Relaxed surfaces of Ti3Rh2Au2 (I4/mmm)

Miller indices refer to the conventional cell with roughly a = 3.0 Å, c = 24.3 Å. A slab's termination, or an adsorbate's site, needn't be the most stable one. Unless it was free, the lattice is the bulk crystal's, which may come from another functional.

A (001) slab with H added as an adsorbate (Au10HRh10Ti15, net moment 7.4 μB), relaxed in r2SCAN with the first 20 atoms held:
36
Lattice="2.9554 5.9107 0 -5.9107 2.9554 0 0 0 25.2426" pbc="T T F"
Au 0 0 6.16
Au -2.955 2.955 6.16
Au 0 2.955 6.16
Au -2.955 5.911 6.16
Au 0 5.911 6.16
Ti -1.478 1.478 8.003
Ti -4.433 4.433 8.003
Ti -1.478 4.433 8.003
Ti 1.478 4.433 8.003
Ti -1.478 7.388 8.003
Rh 0 0 9.792
Rh -2.955 2.955 9.792
Rh 0 2.955 9.792
Rh -2.955 5.911 9.792
Rh 0 5.911 9.792
Ti -1.478 1.478 11.371
Ti -4.433 4.433 11.371
Ti -1.478 4.433 11.371
Ti 1.478 4.433 11.371
Ti -1.478 7.388 11.371
Rh 0.005 2.952 12.931
Rh -2.96 5.914 12.931
Rh 0 0 12.954
Rh -2.95 2.96 12.958
Rh -0.005 5.906 12.958
Ti -1.459 1.53 14.745
Ti -4.443 4.439 14.744
Ti 1.487 4.427 14.744
Ti -1.496 7.336 14.745
Ti -1.478 4.433 14.76
Au 0 0 16.571
Au -2.963 2.934 16.588
Au 0.023 2.98 16.642
Au -2.979 5.886 16.642
Au 0.007 5.932 16.588
H 1.478 2.955 17.777

A (001) slab with H added as an adsorbate (Au10HRh10Ti15, net moment 7.3 μB), relaxed in r2SCAN with the first 20 atoms held:
36
Lattice="2.9554 5.9107 0 -5.9107 2.9554 0 0 0 25.2426" pbc="T T F"
Au 0 0 6.16
Au -2.955 2.955 6.16
Au 0 2.955 6.16
Au -2.955 5.911 6.16
Au 0 5.911 6.16
Ti -1.478 1.478 8.003
Ti -4.433 4.433 8.003
Ti -1.478 4.433 8.003
Ti 1.478 4.433 8.003
Ti -1.478 7.388 8.003
Rh 0 0 9.792
Rh -2.955 2.955 9.792
Rh 0 2.955 9.792
Rh -2.955 5.911 9.792
Rh 0 5.911 9.792
Ti -1.478 1.478 11.371
Ti -4.433 4.433 11.371
Ti -1.478 4.433 11.371
Ti 1.478 4.433 11.371
Ti -1.478 7.388 11.371
Rh 0 0 12.876
Rh -0.004 2.948 12.959
Rh -2.963 2.959 12.959
Rh -2.952 5.919 12.959
Rh 0.008 5.907 12.959
Ti -1.478 4.433 14.732
Ti -1.419 1.416 14.765
Ti -4.495 4.375 14.765
Ti 1.54 4.491 14.765
Ti -1.536 7.45 14.765
Au -2.926 2.94 16.589
Au 0.015 2.985 16.589
Au -2.971 5.882 16.589
Au -0.029 5.926 16.589
Au 0 0 16.773
H 0 0 18.425

A (001) slab with H added as an adsorbate (Au10HRh10Ti15, net moment 7.5 μB), relaxed in r2SCAN with the first 20 atoms held:
36
Lattice="2.9554 5.9107 0 -5.9107 2.9554 0 0 0 25.2426" pbc="T T F"
Au 0 0 6.16
Au -2.955 2.955 6.16
Au 0 2.955 6.16
Au -2.955 5.911 6.16
Au 0 5.911 6.16
Ti -1.478 1.478 8.003
Ti -4.433 4.433 8.003
Ti -1.478 4.433 8.003
Ti 1.478 4.433 8.003
Ti -1.478 7.388 8.003
Rh 0 0 9.792
Rh -2.955 2.955 9.792
Rh 0 2.955 9.792
Rh -2.955 5.911 9.792
Rh 0 5.911 9.792
Ti -1.478 1.478 11.371
Ti -4.433 4.433 11.371
Ti -1.478 4.433 11.371
Ti 1.478 4.433 11.371
Ti -1.478 7.388 11.371
Rh -5.908 2.958 12.942
Rh -2.956 2.957 12.944
Rh 0.004 2.953 12.943
Rh -2.957 5.908 12.944
Rh -0.001 5.911 12.947
Ti -1.485 1.486 14.726
Ti -1.461 4.419 14.715
Ti 1.487 4.445 14.718
Ti -1.493 7.377 14.722
Ti -4.429 4.438 14.854
Au -2.942 2.892 16.581
Au -0.04 3.019 16.565
Au -2.907 5.941 16.587
Au -0.016 5.914 16.6
Au 2.888 5.878 16.561
H -4.076 4.427 16.991
